Relaxed structures from a DFT study of an N vacancy near the interface of Al2O3 on GaN(0001)

They can include metastable forms and reference structures, such as a clean host or a free molecule. Learned potentials proposed many of the starting structures, and made any amorphous part.

A periodic cell (Al104Ga150H8N149O158, charge +2, net moment 1 μB), relaxed in HSE06:
569
Lattice="11.037 11.47 0 -11.92 11.47 0 -0.3313 -0.3754 23.6772" pbc="T T T"
N -3.623 5.497 0.042
N 0.786 10.087 0.037
N -6.385 14.702 -0.002
N 0.348 21.559 0.038
N 2.518 4.01 0.068
N -0.533 4.783 0.122
N -3.169 13.928 0.085
N 8.293 13.925 0.114
N 2.08 15.473 0.078
N -0.97 16.261 0.113
N -4.067 16.97 0.064
N 0.33 1.689 0.194
N 4.741 6.268 0.184
N 6.961 8.546 0.157
N -4.523 8.559 0.151
N -7.577 9.369 0.183
N 3.9 9.364 0.183
N -5.388 11.65 0.241
N 6.094 11.639 0.231
N -0.114 13.162 0.198
Ga -4.599 15.187 0.237
N 4.302 17.737 0.162
N 1.677 7.065 0.256
N -1.443 7.834 0.296
N -2.332 10.898 0.279
N 9.152 10.889 0.277
N 1.24 18.534 0.251
N -1.882 19.296 0.289
Ga 4.282 4.484 0.749
Ga -8.941 10.624 0.735
Ga 2.539 10.628 0.736
Ga -6.78 12.937 0.668
Ga 4.712 12.953 0.667
Ga -9.774 13.67 0.694
Ga 1.719 13.665 0.697
Ga 6.905 15.208 0.67
Ga 3.869 15.941 0.744
Ga -1.012 3.01 0.769
Ga 1.211 5.247 0.791
Ga -1.911 6.002 0.799
Ga -4.928 6.75 0.765
Ga 3.467 7.584 0.82
Ga 0.331 8.358 0.833
Ga -5.817 9.822 0.826
Ga 5.661 9.83 0.818
Ga -0.515 11.335 0.791
Ga -3.625 12.201 0.834
Ga 7.853 12.201 0.847
Ga -1.437 14.492 0.757
Ga 0.787 16.715 0.794
Ga -2.338 17.471 0.788
Ga -5.38 18.223 0.77
Ga 3.04 19.044 0.812
Ga -0.101 19.828 0.824
Ga -0.959 22.809 0.795
Ga -2.802 9.083 0.879
Ga 8.683 9.088 0.876
N 2.113 2.207 2.671
N -0.98 2.975 2.72
N 4.308 4.5 2.718
N 1.223 5.27 2.737
N -4.952 6.792 2.728
N 6.525 6.775 2.736
N -8.938 10.623 2.703
N 2.534 10.625 2.704
N -0.532 11.381 2.738
N -6.728 12.916 2.667
N 4.739 12.914 2.66
N 1.669 13.678 2.671
N -1.425 14.456 2.718
N 6.95 15.201 2.671
N 3.862 15.964 2.709
N 0.78 16.735 2.739
N -2.307 17.477 2.749
N -0.967 22.845 2.737
N -1.872 6.019 2.75
N 3.434 7.564 2.758
N 0.347 8.335 2.768
N -2.764 9.097 2.804
N 8.72 9.089 2.803
N -5.831 9.864 2.764
N 5.641 9.855 2.757
N -3.643 12.184 2.77
N 7.843 12.162 2.774
N 2.995 19.036 2.751
N -0.086 19.801 2.762
Ga 2.993 12.406 3.342
Ga 5.196 14.688 3.33
Ga 0.343 1.7 3.358
Ga 2.51 3.981 3.37
Ga -0.548 4.753 3.386
Ga -3.644 5.5 3.358
Ga 4.747 6.288 3.378
Ga 1.663 7.05 3.396
Ga -1.425 7.801 3.39
Ga -4.528 8.565 3.408
Ga 6.952 8.602 3.411
Ga -7.611 9.354 3.374
Ga 3.86 9.364 3.374
Ga 0.795 10.112 3.404
Ga -2.289 10.863 3.405
Ga 9.177 10.892 3.397
Ga -5.416 11.645 3.385
Ga 6.062 11.663 3.365
Ga -8.518 12.392 3.351
Ga -0.06 13.156 3.365
Ga 8.279 13.958 3.367
Ga -6.453 14.64 3.412
Ga 2.111 15.451 3.361
Ga -0.962 16.228 3.406
Ga 4.321 17.744 3.356
Ga 1.236 18.516 3.393
Ga -1.847 19.301 3.394
Ga 0.351 21.585 3.4
Ga -3.056 13.839 3.472
Ga -4.033 17.143 3.451
N 0.348 1.693 5.313
N 2.54 3.985 5.32
N -0.537 4.75 5.336
N -3.633 5.517 5.309
N 4.757 6.293 5.32
N 1.661 7.043 5.34
N -1.42 7.809 5.338
N -4.515 8.588 5.348
N 6.965 8.586 5.345
N -7.613 9.357 5.322
N 3.863 9.358 5.322
N 0.779 10.108 5.345
N -2.299 10.885 5.346
N 9.183 10.879 5.34
N -5.402 11.653 5.324
N 6.074 11.652 5.312
N -8.495 12.408 5.303
N 2.979 12.406 5.299
N -0.098 13.165 5.317
N 8.297 13.94 5.321
N -6.277 14.696 5.308
N 5.199 14.694 5.289
N 2.096 15.453 5.318
N -0.978 16.219 5.348
N -4.07 16.99 5.339
N 4.315 17.76 5.309
N 1.221 18.512 5.339
N -1.859 19.275 5.338
N 0.342 21.575 5.34
N -3.175 13.937 5.361
Ga 4.743 12.919 5.949
Ga 3.875 15.968 5.928
Ga -0.09 -0.084 5.991
Ga 2.097 2.2 5.981
Ga -0.975 2.964 5.976
Ga 4.296 4.518 5.952
Ga 1.215 5.265 5.993
Ga -1.873 6.023 5.966
Ga -4.95 6.791 5.953
Ga 6.511 6.815 5.979
Ga 3.42 7.577 5.96
Ga 0.339 8.322 5.992
Ga -2.736 9.085 5.981
Ga 8.745 9.097 5.981
Ga -5.848 9.859 5.97
Ga 5.628 9.877 5.962
Ga -8.938 10.623 5.979
Ga 2.54 10.632 5.978
Ga -0.529 11.384 6.004
Ga -3.64 12.125 6
Ga 7.846 12.154 5.96
Ga -6.74 12.895 5.975
Ga 1.668 13.671 5.98
Ga -1.383 14.44 6.016
Ga -4.514 15.209 5.973
Ga 6.962 15.207 5.95
Ga 0.795 16.733 5.997
Ga -2.285 17.502 5.998
Ga 2.992 19.034 5.955
Ga -0.093 19.793 5.992
N 2.096 2.201 7.934
N -0.962 2.954 7.932
N -4.068 3.74 7.897
N 4.314 4.513 7.878
N -1.873 6.021 7.913
N -4.94 6.814 7.895
N 6.539 6.815 7.904
N -8.054 7.572 7.9
N 3.424 7.576 7.903
N 0.345 8.314 7.941
N -2.717 9.093 7.926
N -5.849 9.884 7.912
N 5.631 9.881 7.902
N -8.947 10.627 7.922
N 2.529 10.631 7.923
N -11.995 11.374 7.941
N -3.633 12.138 7.934
N 7.853 12.141 7.907
N -6.745 12.921 7.904
N 4.73 12.92 7.892
N 1.651 13.669 7.936
N -4.509 15.21 7.905
N 3.868 15.98 7.869
N -2.313 17.491 7.929
N -0.096 19.782 7.939
N -3.156 20.56 7.923
N 1.216 5.261 7.957
N -0.52 11.376 7.954
N -1.4 14.422 7.956
N 0.774 16.729 7.961
Ga -2.743 2.455 8.538
Ga 2.564 3.981 8.546
Ga -6.711 6.296 8.492
Ga 4.764 6.307 8.502
Ga -4.503 8.614 8.522
Ga 6.978 8.624 8.524
Ga -7.618 9.359 8.545
Ga 3.861 9.37 8.542
Ga 6.072 11.676 8.548
Ga -6.29 14.703 8.52
Ga 5.192 14.704 8.504
Ga 2.13 15.446 8.55
Ga 0.34 1.67 8.622
Ga -0.578 4.748 8.58
Ga -3.637 5.526 8.559
Ga 1.673 7.057 8.581
Ga -1.415 7.786 8.587
Ga -10.692 10.084 8.614
Ga 0.79 10.082 8.621
Ga -2.283 10.874 8.595
Ga 9.193 10.884 8.577
Ga -5.417 11.669 8.582
Ga -8.503 12.398 8.586
Ga 2.98 12.402 8.589
Ga -0.087 13.134 8.648
Ga -3.182 13.922 8.555
Ga -1.011 16.221 8.596
Ga -4.079 17.002 8.572
Ga 1.236 18.526 8.579
Ga -1.854 19.265 8.595
N -6.697 6.315 10.413
N 4.782 6.327 10.415
N 6.991 8.672 10.449
N -6.292 14.724 10.439
N 5.19 14.724 10.428
N -2.736 2.46 10.472
N 2.602 3.98 10.499
N -3.664 5.532 10.518
N -1.411 7.753 10.536
N -4.493 8.668 10.45
N -7.628 9.369 10.48
N 3.853 9.385 10.477
N -2.264 10.886 10.537
N 9.219 10.889 10.521
N -5.447 11.724 10.528
N 6.055 11.721 10.487
N -8.524 12.392 10.533
N 2.955 12.399 10.542
N -3.18 13.927 10.481
N 2.156 15.444 10.507
N -4.109 17.006 10.525
N -1.851 19.227 10.542
N 0.337 1.638 10.608
N -0.602 4.746 10.55
N 1.701 7.029 10.56
N -10.679 10.02 10.574
N 0.802 10.018 10.582
N -0.094 13.104 10.64
N -1.045 16.216 10.56
N 1.255 18.5 10.557
Ga 1.222 5.217 11.006
Ga 0.785 16.688 11.007
Ga -1.005 2.933 11.143
Ga -4.088 3.718 11.054
Ga 4.376 4.564 11.073
Ga -4.966 6.866 11.069
Ga 6.51 6.88 11.081
Ga -7.988 7.58 11.088
Ga 3.491 7.599 11.084
Ga -2.707 9.104 11.097
Ga 8.775 9.118 11.095
Ga -5.853 9.916 11.073
Ga 5.633 9.933 11.057
Ga -1.445 14.399 11.15
Ga -4.529 15.192 11.052
Ga 3.935 16.022 11.073
Ga 2.113 2.212 11.172
Ga -8.942 10.607 11.204
Ga 2.537 10.617 11.217
Ga -3.643 12.144 11.179
Ga 7.842 12.149 11.167
Ga -6.796 13.001 11.188
Ga 4.715 12.985 11.155
Ga 1.684 13.686 11.223
Ga -1.944 6.021 11.273
Ga 0.337 8.233 11.253
Ga -11.988 11.277 11.292
Ga -0.509 11.264 11.312
Ga -2.386 17.496 11.276
Ga -0.102 19.709 11.254
H -3.604 12.116 12.718
H 7.886 12.11 12.707
O 1.098 5.016 12.835
O -4.892 7.374 12.832
O 6.594 7.416 12.837
O 0.66 16.512 12.836
O -7.598 7.482 12.888
O 3.906 7.543 12.879
O -2.404 8.95 12.921
O -6.162 9.971 12.884
O 5.341 10.036 12.868
O 4.397 13.346 12.938
O -4.607 14.832 12.868
O 6.877 14.831 12.874
O 4.309 16.215 12.924
O -7.12 16.284 12.906
O -2.829 20.452 12.924
O 1.835 2.426 13.002
O -7.209 13.481 12.954
O -1.071 3.003 13.082
O -2.438 6.129 13.133
O -0.244 10.691 13.103
O -8.918 10.826 13.082
O 2.553 10.839 13.1
O 1.398 13.949 13.063
O -1.529 14.482 13.079
O -2.886 17.622 13.13
O -0.681 22.204 13.093
O 0.222 7.834 13.151
O -0.206 19.337 13.162
Al -3.337 7.663 13.666
Al 5.154 14.745 13.743
Al -6.307 14.809 13.743
Al -3.766 19.165 13.663
Al 0.544 3.561 13.777
Al -6.185 8.357 13.806
Al 5.308 8.431 13.803
Al 0.058 15.076 13.79
Al -2.746 2.91 13.884
Al 4.065 6.106 13.897
Al 0.851 6.372 13.932
Al 4.174 10.953 13.926
Al -3.198 14.369 13.887
Al 3.582 17.517 13.922
Al 0.401 17.86 13.935
Al -7.328 10.855 13.956
Al -0.908 9.184 14.072
Al -1.336 20.699 14.068
Al 1.132 11.091 14.331
Al -10.339 11.158 14.301
Al -8.989 13.847 14.418
Al 2.355 13.865 14.574
O 2.459 6.198 14.724
O -4.523 8.612 14.849
O -3.248 12.799 14.751
O 8.222 12.815 14.764
O -0.731 16.712 14.813
O 1.982 17.667 14.773
O -0.267 5.254 14.851
Al -2.122 5.737 14.909
O 6.988 8.645 14.851
Al -2.579 17.22 14.905
O -7.237 9.392 14.984
O 4.279 9.468 14.962
O -6.369 11.93 14.975
O 5.099 11.961 15.033
O 3.66 15.037 15.008
O -7.771 15.078 14.973
O -6.391 6.839 15.055
O 5.087 6.898 15.068
O -1.857 7.621 15.102
O -2.262 19.105 15.1
O 0.446 0.793 15.202
O -2.511 4.034 15.175
O 0.695 9.562 15.234
O -2.046 10.23 15.206
O 9.469 10.279 15.229
O -8.839 12.202 15.18
O -0.017 12.22 15.197
O 2.603 12.21 15.233
O -5.243 14.442 15.206
O 6.205 14.458 15.229
O -2.94 15.5 15.171
O 0.281 21.114 15.228
O 1.434 3.13 15.302
Al -1.773 11.947 15.373
Al 9.729 12.011 15.38
O 0.865 14.612 15.383
Al -4.887 12.637 15.569
Al 6.59 12.659 15.597
O -3.936 5.956 15.686
O -4.388 17.425 15.652
Al -3.53 9.637 15.924
Al 7.989 9.656 15.937
Al -4.989 7.319 16.125
Al 6.52 7.347 16.116
Al -4.018 4.235 16.283
Al -4.452 15.697 16.268
Al 2.488 6.529 16.456
O -4.218 11.097 16.544
Al -7.406 12.305 16.468
Al 4.067 12.318 16.509
Al 1.967 17.942 16.525
Al 0.673 2.053 16.613
Al -0.103 5.181 16.647
Al 4.112 9.195 16.648
O 7.265 11.099 16.557
Al -0.608 16.488 16.609
Al -7.426 9.141 16.671
Al 0.164 13.405 16.651
Al -7.6 15.433 16.694
Al 3.91 15.419 16.733
O -1.116 1.562 16.81
O 0.776 6.689 16.79
O 2.668 8.226 16.832
O -8.92 8.206 16.859
Al 0.954 8.917 16.867
O -1.603 12.865 16.862
O -2.186 17.286 16.942
O 0.308 17.889 16.942
Al 0.543 20.609 16.884
O -1.714 5.853 16.987
Al -1.905 7.625 17.012
Al -2.285 19.074 17.011
O -3.542 8.29 17.088
O 7.996 8.289 17.077
O -5.774 12.901 17.178
O 5.721 12.921 17.217
O -8.102 13.834 17.25
O 3.371 13.83 17.297
O -6.016 15.994 17.321
O 3.198 5.214 17.391
O -6.173 8.037 17.353
O 5.364 8.089 17.353
O -0.751 8.89 17.439
O -7.507 10.752 17.447
O 5.481 15.988 17.377
O 2.801 16.677 17.425
O -1.132 20.362 17.432
O 0.152 3.672 17.491
O 4.001 10.768 17.479
O -0.515 14.988 17.522
O -2.967 3.844 17.769
O -3.424 15.287 17.763
Al -1.969 2.455 18.025
Al -2.35 13.934 18.019
Al -4.774 11.837 18.057
Al 6.696 11.821 18.072
O -10.386 12.914 18.142
O 1.057 12.856 18.136
O 1.531 9.791 18.452
O -9.922 9.88 18.474
Al -2.421 5.372 18.708
O 8.058 12.635 18.744
Al -2.846 16.828 18.665
O -3.444 12.668 18.765
Al -8.691 13.771 18.903
O -1.807 7.227 19.038
Al 2.838 13.78 18.978
O -2.219 18.668 18.984
Al -6.419 7.677 19.071
Al 5.072 7.694 19.054
Al -1.218 9.293 19.117
Al -6.044 16.121 19.119
Al -1.632 20.798 19.098
O -5.579 10.811 19.245
Al 1.09 11.403 19.179
Al -10.385 11.467 19.209
Al 5.442 16.106 19.201
Al -7.396 10.658 19.342
O 5.918 10.786 19.263
O -0.635 11.005 19.307
O -1.069 22.52 19.279
Al 0.315 3.499 19.357
O 2.152 3.688 19.388
Al 2.922 5.335 19.359
O -6.837 6.013 19.44
O 4.645 6.018 19.384
O 1.647 6.639 19.437
O -7.74 8.822 19.424
O 3.746 8.812 19.449
O -2.805 10.128 19.374
O 8.701 10.118 19.386
Al 4.098 10.65 19.368
Al -0.144 14.921 19.393
O 1.675 15.144 19.351
Al 2.481 16.784 19.374
O -0.92 2.229 19.461
O -0.78 4.971 19.461
O -1.38 13.659 19.522
O -1.224 16.416 19.474
O 1.233 18.119 19.472
O -8.529 12.082 19.601
O 2.942 12.055 19.601
O -7.101 14.748 19.635
Al 1.493 19.924 19.644
O -3.951 5.201 19.713
Al 1.933 8.442 19.651
Al -2.065 11.953 19.652
Al 9.428 11.991 19.681
O 4.35 14.746 19.679
O -4.404 16.679 19.663
Al -0.222 6.675 19.843
Al -0.635 18.136 19.796
O -4.998 8.109 19.944
Al -4.38 9.698 19.867
Al 7.125 9.679 19.871
O 6.492 8.092 19.952
O 0.099 8.498 20.103
O -0.336 19.983 20.068
O -10.35 11.203 21.136
O 1.137 11.162 21.129
O 0.528 3.627 21.305
O 3.054 5.148 21.3
O -7.506 10.632 21.324
O 3.976 10.622 21.332
O 6.284 13.561 21.349
O 0.089 15.082 21.32
O 2.596 16.598 21.304
O -2.603 12.09 21.399
O 8.886 12.112 21.41
O -5.173 13.672 21.441
Al -6.728 14.445 21.446
O 2.032 8.629 21.475
O -9.449 8.666 21.465
O 2.951 13.745 21.547
O 5.357 16.239 21.538
O -6.12 16.259 21.549
Al -4.321 16.619 21.538
O -2.526 3.855 21.588
Al -3.887 5.128 21.65
O -0.709 6.314 21.576
O 7.25 9.749 21.642
O -4.256 9.767 21.64
O -8.502 13.766 21.555
Al 4.789 14.411 21.551
O -2.958 15.35 21.569
O -1.132 17.804 21.551
O -3.476 6.921 21.734
O -6.661 7.646 21.746
Al -8.759 11.932 21.666
Al 2.71 11.917 21.663
O -3.9 18.381 21.726
Al 2.229 3.653 21.838
O 4.829 7.641 21.757
O -1.466 9.255 21.756
Al 0.469 9.578 21.759
Al -3.513 13.603 21.833
O -1.885 20.735 21.753
Al 0.031 21.069 21.762
Al -0.881 4.514 21.912
Al -4.86 8.072 21.885
Al 6.627 8.069 21.89
Al 7.894 13.608 21.906
Al 1.791 15.106 21.861
Al -1.303 16.011 21.89
Al 4.471 5.908 21.996
Al -7.822 9.01 22
Al 3.655 9.002 21.998
Al 4.03 17.364 21.972
Al -1.868 7.521 22.146
Al -2.722 10.467 22.132
Al 8.769 10.482 22.132
Al -2.289 19.002 22.136
H -0.025 1.295 22.852
H 1.342 6.723 22.916
H -5.688 11.229 22.899
H 5.796 11.235 22.889
H -0.459 12.767 22.856
H 0.907 18.185 22.91
N 2.642 11.98 23.649
N -8.837 11.985 23.652
N 4.811 14.333 23.651
